Relaxed surfaces of Ba2BiAsO6 (Cmc21)

Miller indices refer to the conventional cell with roughly a = 10.1 Å, b = 12.8 Å, c = 5.9 Å. A slab's termination, or an adsorbate's site, needn't be the most stable one. Unless it was free, the lattice is the bulk crystal's, which may come from another functional.

A (130) slab (6 As, 12 Ba, 6 Bi and 36 O atoms), relaxed in r2SCAN:
60
Lattice="5.8759 0 0 0 16.3633 0 0 0 26.5463" pbc="T T F"
Ba 4.412 0.083 7.973
O 5.162 4.831 8.037
O 2.91 14.319 8.099
Bi 4.431 8.852 8.419
O 0.106 10.366 8.731
O 0.229 14.803 8.901
O 5.281 2.177 8.977
O 2.929 3.589 9.138
O 3.147 10.429 9.062
As 4.608 3.742 9.177
Ba 1.398 5.775 9.277
Ba 4.56 12.495 9.448
As 1.866 14.789 9.352
O 2.376 0.023 9.694
O 2.824 7.872 9.695
O 5.787 7.91 9.819
Bi 1.471 9.567 10.166
O 5.204 4.252 10.705
O 2.119 13.747 10.654
Ba 1.429 2.255 10.798
Ba 4.313 7.059 11.809
O 2.234 4.959 11.942
O 5.108 11.943 11.945
Bi 4.277 15.998 12.379
O 5.796 1.227 12.752
O 2.875 1.25 12.804
O 5.24 9.295 12.881
O 2.886 10.732 13.068
As 4.567 10.831 13.11
Ba 1.45 12.973 13.094
As 1.629 5.533 13.437
Ba 4.388 3.39 13.452
O 5.824 5.631 13.478
O 2.302 7.068 13.666
O 5.813 15.113 13.742
O 2.858 15.137 13.794
Bi 1.339 0.365 14.167
O 2.17 4.42 14.601
O 5.172 11.404 14.604
Ba 1.375 9.304 14.738
Ba 4.367 14.109 15.749
O 2.266 12.111 15.841
O 5.056 2.616 15.892
Bi 4.409 6.797 16.381
O 2.849 8.454 16.727
O 5.762 8.491 16.851
O 5.314 16.341 16.852
Ba 1.622 3.868 17.098
As 4.804 1.575 17.195
Ba 4.336 10.588 17.269
As 1.67 12.622 17.37
O 5.867 12.775 17.408
O 0.209 5.934 17.485
O 3.167 1.56 17.645
O 2.343 14.187 17.569
O 3.044 5.997 17.815
Bi 1.493 7.512 18.128
O 5.848 2.044 18.447
O 2.224 11.532 18.51
Ba 1.474 16.281 18.573

A (010) slab (4 As, 8 Ba, 4 Bi and 24 O atoms), relaxed in r2SCAN:
40
Lattice="5.8759 0 0 0 10.0365 0 0 0 28.4309" pbc="T T F"
O 5.206 3.577 8.204
O 5.206 6.46 8.204
O 2.968 5.018 8.935
As 4.657 5.018 8.868
Ba 1.437 3.093 9.587
Ba 1.437 6.943 9.587
Bi 4.38 0 10.05
O 5.339 5.018 10.477
O 2.918 1.339 10.99
O 5.864 1.332 10.972
O 2.918 8.697 10.99
O 5.864 8.705 10.972
O 2.281 5.018 11.855
Bi 1.423 0 11.997
Ba 4.423 3.072 12.427
Ba 4.423 6.965 12.427
As 1.736 5.018 13.473
O 0.054 5.018 13.623
O 5.341 1.39 14.244
O 2.403 3.628 14.186
O 2.403 6.408 14.186
O 5.341 8.646 14.244
O 2.992 0 14.808
As 4.674 0 14.958
Ba 1.485 1.946 16.004
Ba 1.485 8.09 16.004
Bi 4.361 5.018 16.434
O 5.219 0 16.576
O 5.856 3.679 17.441
O 5.856 6.357 17.441
O 2.926 3.687 17.459
O 2.926 6.35 17.459
O 2.401 0 17.953
Bi 1.442 5.018 18.381
Ba 4.375 1.925 18.843
Ba 4.375 8.111 18.843
O 0.03 0 19.496
As 1.719 0 19.563
O 2.268 1.442 20.227
O 2.268 8.595 20.227

A (221) slab (8 As, 16 Ba, 8 Bi and 48 O atoms), relaxed in r2SCAN with the first 32 atoms held:
80
Lattice="8.1423 0 0 1.9566 14.1623 0 0 0 29.0355" pbc="T T F"
Ba 7.404 3.058 12.158
As 6.914 6.896 12.157
O 4.445 3.879 12.457
Ba 2.695 6.258 12.664
Bi 2.727 13.202 12.668
O 1.742 3.704 12.756
Ba 4.952 9.682 12.837
As 3.185 2.83 12.94
O 8.357 7.056 13.036
O 7.36 0.579 13.111
O 5.654 6.845 13.311
O 2.739 11.082 13.288
O 6.973 10.4 14.458
O 6.639 13.156 14.494
O 3.459 2.479 14.577
O 7.268 2.977 14.81
O 2.831 13.56 14.868
Bi 7.372 0.805 15.308
Ba 5.147 4.51 15.263
O 3.126 6.282 15.317
Ba 7.404 7.933 15.437
As 6.914 11.772 15.437
O 4.445 8.754 15.736
Bi 0.771 3.916 15.947
Ba 2.695 11.134 15.943
O 1.742 8.58 16.035
Ba 2.996 0.395 16.117
As 3.185 7.705 16.219
O 8.357 11.932 16.315
O 7.36 5.455 16.39
O 0.783 1.795 16.567
O 5.654 11.72 16.59
O 7.21 0.743 7.864
O 7.16 3.58 8.402
O 2.751 3.772 8.54
O 1.069 7.079 8.472
Ba 7.141 8.625 8.808
O 5.516 10.556 8.78
Ba 9.326 12.546 8.877
As 7.161 1.984 8.977
O 3.821 12.776 9.188
Ba 2.783 1.23 9.26
Bi 1.332 5.042 9.3
O 6.537 13.113 9.339
Bi 2.667 8.296 9.351
O 9.236 9.828 9.645
As 5.275 11.995 9.617
Ba 4.969 4.466 9.658
O 0.354 1.801 10.037
O 5.762 1.906 10
O 3.008 6.217 10.113
O 6.951 5.578 11.108
O 6.65 8.3 11.231
O 5.303 11.739 11.301
O 9.248 12.255 11.427
O 2.796 8.737 11.467
O 3.159 1.459 11.945
Bi 9.331 10.151 11.985
Ba 7.075 13.783 12.028
O 4.673 3.654 17.631
O 3.488 7.329 17.847
O 3.239 13.416 17.788
O 4.889 0.841 17.953
O 7.188 7.801 17.958
O 0.784 4.176 18.159
Ba 5.174 9.622 18.529
Bi 7.324 5.615 18.581
O 2.712 10.838 18.613
As 4.828 2.347 18.747
Bi 8.854 8.699 18.947
As 3.234 12.386 19.15
Ba 7.58 12.594 19.058
Ba 0.612 1.58 19.178
Ba 2.914 5.135 19.203
O 3.372 2.493 19.629
O 6.273 2.525 19.593
O 7.475 10.091 19.582
O 8.893 6.599 19.686
O 4.813 12.143 19.709
O 2.062 13.122 20.128

A (110) slab (4 As, 8 Ba, 4 Bi and 24 O atoms), relaxed in r2SCAN with the first 18 atoms held:
40
Lattice="5.8759 0 0 0 8.1423 0 0 0 30.6611" pbc="T T F"
O 5.295 3.459 12.317
O 5.838 7.268 12.401
O 2.9 7.36 12.473
Ba 1.487 5.147 12.881
O 2.988 3.126 13.825
As 4.672 3.185 13.871
O 5.295 1.742 14.511
Ba 4.424 7.404 14.648
O 5.273 4.445 14.857
O 2.335 5.654 15.804
Ba 1.487 2.695 16.014
O 2.357 0.215 16.15
As 1.734 6.914 16.79
O 0.05 6.973 16.836
Ba 4.424 4.952 17.78
O 5.838 2.739 18.188
O 2.9 2.831 18.26
O 2.357 6.639 18.344
O 2.164 6.257 8.171
Ba 1.586 0.614 8.25
O 1.889 3.393 8.432
As 1.69 4.948 9.126
O 0.098 5.162 9.65
Ba 4.454 3.064 9.938
O 0.013 0.693 10.153
O 2.951 0.807 10.286
O 2.688 4.914 10.526
Bi 4.353 7.231 10.762
Bi 1.406 0.727 11.921
Bi 4.344 1.229 18.74
Bi 1.415 2.868 19.9
O 5.626 5.185 20.135
O 0.013 1.15 20.375
O 2.951 1.264 20.508
Ba 1.516 7.035 20.724
O 3.036 4.937 21.011
As 4.628 5.151 21.535
O 4.827 6.706 22.229
Ba 4.524 1.343 22.411
O 5.102 3.841 22.49
